Relaxed structures: amorphous As20Se57Te23

A learned potential made each cell by melting and quenching, and DFT then relaxed it at 0 K.

A cell of the glass, with its volume free (As20Se57Te23), relaxed in r2SCAN+rVV10:
100
Lattice="14.559 0 0 0 14.559 0 0 0 14.559" pbc="T T T"
Se 12.359 2.122 0.258
Se 10.408 6.682 0.27
Te 5.254 10.201 0.332
Te 12.784 7.506 0.457
Se 10.073 12.099 0.536
Se 7.029 8.47 0.853
Se 12.901 10.923 1.093
As 13.058 13.369 1.082
Se 0.879 13.513 1.406
Se 8.779 1.143 1.526
Se 2.439 3.115 1.547
Te 0.695 10.3 2.001
Se 13.37 4.678 2.087
Se 4.316 6.217 2.095
Te 10.371 4.702 2.227
Se 7.716 5.063 2.217
Te 1.914 7.407 2.337
As 8.932 11.436 2.64
As 3.492 1.162 2.692
As 5.874 7.859 2.996
Se 4.494 9.827 2.966
Se 9.748 9.2 3.065
Se 5.692 2.029 3.202
Te 13.318 7.219 3.245
As 1.583 3.832 3.698
Se 13.857 3.068 3.763
Se 10.582 2.455 4.009
Se 10.629 12.414 4.016
Se 4.415 13.167 4.149
Se 14.42 14.03 4.291
As 4.903 3.791 4.625
Se 13.286 9.695 4.604
Se 2.52 1.877 4.819
Te 7.333 4.903 4.776
As 10.94 10.168 4.97
Se 1.14 12.261 5.093
Te 6.754 13.844 5.275
As 8.728 2.228 5.395
Te 9.996 6.727 5.627
As 4.939 10.623 5.629
Se 7.251 11.324 5.821
Se 3.085 7.638 5.957
As 3.026 13.458 6.123
Se 5.338 8.263 6.229
Se 13.048 14.527 6.239
Se 12.443 6.315 6.341
Se 9.445 14.393 6.472
As 12.866 3.964 6.815
Se 5.512 3.019 6.853
Se 0.477 5.027 6.941
Se 9.471 3.141 7.563
Te 0.269 9.595 7.613
Se 3.818 11.722 7.582
Se 8.151 8.841 7.739
Se 3.361 3.134 7.764
As 14.459 13.634 7.944
As 11.255 11.873 8.053
Te 8.789 6.356 8.182
Te 2.383 7.739 8.444
As 9.232 0.931 8.595
Se 6.842 0.487 8.767
Se 4.795 6.171 8.876
Se 11.749 9.635 8.928
Se 0.687 0.999 9.195
Se 6.408 9.502 9.241
Te 3.214 0.739 9.302
Se 12.676 3.957 9.26
Se 12.549 13.422 9.427
As 0.257 5.072 9.45
Se 9.371 12.092 9.536
Te 0.438 10.628 10.152
Se 13.464 6.965 10.284
As 9.764 9.826 10.338
Te 3.651 4.391 10.61
As 5.686 7.615 10.608
Te 7.122 3.629 10.734
Te 3.191 10.62 10.849
Se 6.533 1.046 11.031
Se 7.779 6.552 11.048
Te 3.502 13.282 11.532
Se 0.305 8.283 11.572
Se 1.733 2.628 11.887
Se 6.096 10.115 12.248
Se 11.219 10.199 12.233
Se 0.035 4.171 12.274
Se 10.086 1.125 12.383
Se 0.894 13.482 12.379
Se 7.775 11.71 12.51
As 12.477 1.166 12.608
Te 3.903 5.513 13.179
Se 12.881 13.357 13.169
Te 6.911 4.115 13.442
As 9.347 10.27 13.729
Te 1.085 5.889 13.954
Se 3.239 8.726 14.048
Te 1.393 0.828 14.089
Se 5.445 2.14 14.105
Se 1.87 10.617 14.211
Te 7.144 0.2 14.427
As 10.002 2.555 14.421

A cell of the glass, with its volume free (As20Se57Te23), relaxed in r2SCAN+rVV10:
100
Lattice="14.6054 0 0 0 14.6054 0 0 0 14.6054" pbc="T T T"
As 12.922 4.553 0.027
Se 12.068 12.906 0.011
As 2.783 11.851 0.091
As 8.344 2.097 0.485
Te 6.985 13.288 0.699
Se 7.146 5.285 0.888
As 8.939 11.296 1.044
Se 10.264 7.164 1.11
Se 10.246 3.48 1.341
As 13.976 12.076 1.251
Se 3.706 6.767 1.588
Se 13.117 9.823 1.672
Te 0.324 0.928 1.88
Te 10.593 12.981 2.119
Se 11.825 1.922 2.153
As 6.809 8.565 2.263
Te 4.544 9.891 2.482
Se 2.446 14.166 2.453
Se 5.265 1.408 2.82
Te 5.455 12.408 2.979
Se 8.385 10.252 3.063
Se 5.353 5.131 3.552
Se 8.766 0.899 3.685
Se 0.567 7.59 3.76
Se 1.186 11.124 3.859
As 13.925 9.645 3.98
Se 8.707 6.236 4.09
As 3.328 1.053 4.189
Te 6.979 2.7 4.221
Se 13.689 4.663 4.307
Se 12.909 12.886 4.426
Te 12.095 2.652 4.659
Se 1.127 3.695 4.826
Se 9.006 13.524 4.987
Se 10.675 6.484 5.316
As 6.961 7.457 5.321
Te 4.107 5.306 5.705
As 10.452 8.927 5.68
Se 4.019 13.799 5.661
Te 0.464 12.807 5.827
Se 0.881 7.608 6.119
Te 11.393 14.134 6.129
Te 3.256 8.387 6.55
Se 4.026 2.956 6.744
Se 8.246 8.834 6.8
Se 3.109 10.88 7.023
Se 6.202 6.027 7.102
Se 13.906 0.184 7.528
Te 1.061 3.336 7.454
Se 9.349 3.646 7.477
As 7.49 0.647 7.625
Se 11.763 9.088 7.578
Te 12.861 3.256 7.887
Te 3.692 0.245 7.999
As 9.492 12.118 8.078
As 9.859 5.929 8.2
Se 12.286 5.744 8.473
Se 9.503 14.475 8.749
Se 5.884 14.082 9.037
Te 7.465 2.908 9.1
Se 11.625 11.528 9.076
Se 0.812 6.42 9.274
As 3.134 5.7 9.44
As 14.236 13.335 9.508
Te 2.928 10.99 9.562
Se 0.506 10.26 9.785
Se 7.905 11.412 9.803
Te 9.058 9.16 10.253
Se 2.409 3.647 10.594
Te 6.075 8.267 10.622
Se 12.122 13.479 10.603
Se 9.449 5.866 10.683
Se 7.111 5.855 10.904
Se 12.858 8.04 10.974
As 0.659 8.141 10.992
Se 1.112 14.589 10.961
Se 3.899 6.934 11.331
Te 8.657 1.405 11.53
Se 13.374 2.589 11.46
Te 4.481 2.798 11.808
As 4.744 12.701 12.057
As 14.073 0.61 12.633
Te 12.411 10.063 12.554
Se 9.915 9.538 12.669
Se 3.671 10.638 12.788
Se 6.96 12.291 12.923
Se 11.75 3.1 13.073
Se 7.853 3.349 13.08
Se 0.139 5.299 13.22
Se 0.55 11.89 13.76
Se 3.743 13.949 13.846
Se 9.425 0.313 13.925
Se 11.81 6.667 14.006
As 8.456 6.858 14.142
Se 0.838 1.894 14.207
Te 3.903 3.566 14.378
As 5.071 5.904 14.356
Se 2.563 8.122 14.535
Se 7.016 8.797 14.477
Te 0.085 7.524 14.603

A cell of the glass, with its volume free (As20Se57Te23), relaxed in r2SCAN+rVV10:
100
Lattice="14.6086 0 0 0 14.6086 0 0 0 14.6086" pbc="T T T"
Se 0.538 5.652 0.114
Se 11.245 12.577 0.232
Se 10.019 1.613 0.258
Te 6.724 0.332 0.501
Te 3.655 13.902 0.561
Se 3.874 9.66 1.348
As 2.038 3.019 1.381
Se 0.582 9.049 1.417
Te 4.295 4.541 1.67
Se 9.304 6.621 1.794
As 12.988 9.954 1.8
As 1.885 11.036 1.835
Se 11.773 4.155 1.959
Se 2.802 0.874 2.396
Se 7.997 3.579 2.378
As 10.208 2.444 2.512
Se 7.57 12.213 2.464
Te 7.256 7.948 2.654
Te 11.184 12.645 2.765
Se 3.295 6.433 3.016
Te 9.013 10.165 2.961
Te 6.765 1.482 3.051
As 14.55 5.57 3.246
Se 12.26 8.224 3.347
Se 13.558 11.826 3.312
Se 4.839 10.137 3.438
Se 1.013 3.4 3.522
Se 12.438 4.815 4.14
Se 12.614 0.999 4.444
Se 6.262 12.693 4.414
As 14.078 8.731 4.858
As 10.393 0.285 5.146
Te 3.144 9.458 5.248
Te 9.26 4.883 5.271
As 3.111 5.472 5.276
Te 4.363 1.976 5.544
Se 5.318 4.317 5.499
Se 0.268 6.502 5.501
Se 1.065 14.317 5.483
Se 7.523 13.97 5.937
Se 11.015 12.774 6.203
Se 8.221 2.844 6.447
As 13.737 0.695 6.518
Se 3.959 7.414 6.492
As 8.732 11.982 6.647
As 7.131 8.391 6.804
Se 12.916 9.11 6.935
Se 0.078 2.814 7.09
Se 9.479 8.909 7.086
Se 10.065 1.587 7.175
Se 10.825 5.403 7.174
As 14.535 10.903 7.297
Te 2.157 13.512 7.636
Te 4.976 11.41 7.978
Se 4.457 1.495 8.085
Se 7.366 6.407 8.188
Se 3.011 5.009 8.516
As 9.659 6.972 8.623
Se 1.277 9.582 8.733
Se 5.991 9.253 8.797
As 5.02 3.763 8.914
Se 14.476 6.299 9.111
Se 8.578 12.175 9.074
Te 13.429 12.61 9.089
Se 6.452 13.128 9.303
Te 13.871 2.522 9.527
Se 12.767 4.805 9.76
Te 7.852 1.464 10.068
Te 2.46 11.475 10.13
Te 2.219 1.065 10.27
As 1.588 5.412 10.57
Se 11.883 9.267 10.6
Se 8.706 4.945 10.968
Se 3.812 13.911 11.069
Se 4.435 3.263 11.201
Se 0.112 12.051 11.167
Te 9.917 2.568 11.489
Se 2.268 7.484 11.485
Se 8.338 8.734 11.631
Se 11.078 11.244 11.577
As 5.87 1.433 11.871
Se 11.276 14.6 12.044
Se 5.697 6.149 12.277
Se 4.911 9.783 12.297
Te 10.269 6.555 12.409
Te 13.424 8.373 12.484
Se 7.935 12.38 12.515
Se 13.807 2.528 12.75
As 14.081 5.04 12.75
Te 1.339 1.188 12.937
As 9.331 10.465 13.134
As 6.518 8.181 13.231
Se 11.749 4.588 13.382
Te 3.344 6.186 13.503
Se 6.601 2.596 13.861
Te 5.936 11.504 13.851
Se 11.599 8.327 14.216
As 11.959 0.256 14.293
Se 8.608 5.8 14.301
Se 1.542 12.362 14.504

A cell of the glass, with its volume free (As20Se57Te23), relaxed in r2SCAN+rVV10:
100
Lattice="14.5575 0 0 0 14.5575 0 0 0 14.5575" pbc="T T T"
Se 1.785 12.077 0.072
Se 8.314 8.162 0.177
Te 0.347 1.614 0.344
As 13.637 7.628 0.5
Se 2.699 2.591 0.613
As 13.412 11.381 0.736
Te 9.377 3.398 1.131
Se 5.65 0.522 1.161
Se 11.889 3.202 1.201
Se 5.72 6.247 1.243
Se 0.138 5.637 1.411
Se 11.452 6.901 1.379
Se 11.093 11.061 1.445
Se 5.916 2.863 1.591
Te 5.236 10.393 1.73
Te 10.632 13.584 1.678
Te 2.394 9.73 1.924
As 7.851 6.786 2.144
Se 13.955 9.35 2.193
As 12.626 5.136 2.564
Se 4.197 14.303 2.813
Se 9.094 1.703 3.056
Se 14.416 2.549 3.232
Se 3.009 7.466 3.15
Se 13.252 13.413 3.266
Se 7.355 12.181 3.447
As 6.868 2.338 3.748
Se 7.186 8.504 3.821
Te 2.146 3.247 4.187
Se 6.964 4.651 4.424
As 6.004 13.973 4.417
Se 1.098 7.392 4.482
As 14.157 0.456 4.675
Te 9.415 13.012 4.661
Se 10.568 4.453 4.847
Se 10.398 8.778 4.806
Se 1.454 11.115 5.003
As 8.506 7.424 5.512
Se 12.068 1.017 5.838
Se 12.186 7.69 5.882
Se 4.374 6.468 6.135
Se 4.732 12.811 6.064
Se 4.565 2.184 6.204
As 8.56 4.329 6.216
As 1.537 9.007 6.239
Se 12.344 11.285 6.26
Se 8.409 1.879 6.493
Se 1.114 3.194 6.544
Se 3.959 8.741 6.469
Te 12.145 3.469 6.57
Te 6.518 10.969 6.769
Te 0.064 12.303 6.783
Se 8.624 12.247 7.124
As 12.911 9.325 7.519
Se 7.591 8.219 7.557
As 2.895 2.28 7.938
Te 6.415 2.166 8.171
Te 1.039 6.138 8.242
Se 2.019 14.539 8.158
Te 3.781 5.513 8.446
Te 10.023 6.975 8.58
Se 3.395 11.151 8.598
Se 6.62 4.559 8.712
Se 10.983 9.3 9.052
As 3.945 13.38 9.144
Se 12.405 5.939 9.325
Se 13.776 2.634 9.442
Se 12.732 0.515 9.503
Se 1.166 8.096 9.93
Se 11.805 12.167 10.017
As 11.714 3.8 10.132
Se 6.502 10.599 10.47
Te 4.532 8.965 10.586
Se 7.824 1.832 11.048
Se 4.034 1.971 11.086
As 9.015 7.33 11.157
Se 7.483 14.078 11.23
Te 13.799 13.534 11.338
Se 3.052 12.911 11.373
Te 1.849 4.71 11.634
Se 8.831 4.984 11.574
Se 0.549 6.946 11.908
Se 5.73 7.032 11.884
Te 10.251 11.423 11.9
Se 0.881 1.235 12.302
Se 11.104 7.467 12.315
Te 5.907 3.001 12.446
As 9.648 13.951 12.429
Se 12.374 3.875 12.454
As 3.134 0.377 12.696
Te 7.155 10.7 12.937
As 1.393 10.404 12.953
Se 13.526 10.315 13.083
As 10.59 5.279 13.268
Te 3.396 4.792 13.882
Te 12.529 14.066 13.858
Te 4.701 11.813 13.951
As 5.981 8.186 14.088
Se 2.089 8.404 14.267
Se 8.578 13.711 14.553

A cell of the glass, with its volume free (As20Se57Te23), relaxed in r2SCAN+rVV10:
100
Lattice="14.5647 0 0 0 14.5647 0 0 0 14.5647" pbc="T T T"
Se 2.166 4.806 0.109
As 2.059 10.703 0.095
As 6.321 2.321 0.152
Se 0.656 1.039 0.301
Te 13.12 5.774 0.586
Se 0.714 8.809 0.793
Se 7.517 0.43 1.08
Te 13.942 13.611 1.217
Se 10.026 12.425 1.323
Se 11.558 1.249 1.378
As 13.332 10.076 1.385
Se 4.138 10.344 1.428
Se 4.235 7.994 1.564
Te 9.673 6.768 1.894
Se 1.463 12.283 1.878
Se 0.99 5.554 2.299
Se 5.702 3.067 2.401
Se 8.873 10.63 2.413
Se 7.343 6.252 2.686
Se 4.254 14.21 2.704
Se 12.492 2.911 2.857
Te 2.103 2.961 3.008
Se 12.387 8.527 2.984
As 6.326 0.861 3.166
As 4.564 8.149 3.942
Te 14.399 1.695 3.986
Se 9.168 2.23 3.966
Se 10.872 5.778 4.064
Se 6.99 8.185 4.087
Se 4.272 5.783 4.444
Se 14.176 5.823 4.481
Se 8.534 11.741 4.463
Te 3.135 0.789 4.695
Te 5.892 11.802 4.716
Te 14.105 8.921 4.82
Se 13.11 11.351 4.842
As 0.489 12.804 4.918
As 9.177 4.453 5.062
Se 2.42 11.374 5.139
Se 11.814 0.066 5.379
As 6.216 5.676 5.932
Se 1.211 5.027 5.994
As 9.854 1.403 6.102
Se 5.886 3.239 6.271
Se 5.766 10.128 6.526
Te 5.807 14.202 6.702
Se 10.655 3.589 6.793
Se 2.621 8.08 6.768
As 14.394 3.25 6.899
Se 0.27 13.612 7.234
Se 8.281 13.092 7.289
As 2.694 10.433 7.39
Se 1.792 1.969 7.641
As 12.478 13.919 7.6
Te 11.329 7.255 7.656
Se 11.614 11.643 7.659
As 0.528 7.868 8.006
Se 5.486 6.599 8.055
Se 8.965 7.932 8.062
Se 0.368 10.256 8.169
Se 4.496 13.179 8.397
Te 3.16 3.93 8.562
Te 6.242 2.748 8.806
Te 7.769 5.706 8.841
Te 7.474 11.317 8.836
Se 13.922 4.541 8.945
Te 8.686 1.757 9.696
Se 12.334 8.347 9.784
Te 12.524 2.642 9.902
Se 11.341 11.611 9.991
Se 1.553 7.281 10.186
Te 9.079 12.706 10.739
Te 10.129 3.854 10.911
Se 2.37 3.599 10.97
As 2.205 9.465 10.955
Te 0.721 13.013 10.968
Se 6.281 8.136 11.068
Te 13.447 6.813 11.504
As 4.161 0.496 11.673
Se 4.817 11.375 11.742
Se 12.995 13.98 11.708
Te 0.002 10.524 12.008
Se 6.538 0.006 12.068
Se 4.28 2.866 12.135
As 8.319 7.194 12.084
Se 7.585 4.75 12.273
Te 13.955 1.65 12.659
Te 8.685 10.446 12.683
Se 3.114 8.334 12.892
As 5.341 9.355 12.937
Se 11.467 5.897 13.012
Se 10.297 0.303 13.076
Se 0.211 4.644 13.473
As 5.678 12.822 13.546
As 11.349 2.231 13.752
As 10.828 11.48 13.839
Se 3.684 14.148 13.878
Se 8.09 8.1 14.259
Se 11.702 9.287 14.339
Se 8.143 3.922 14.436
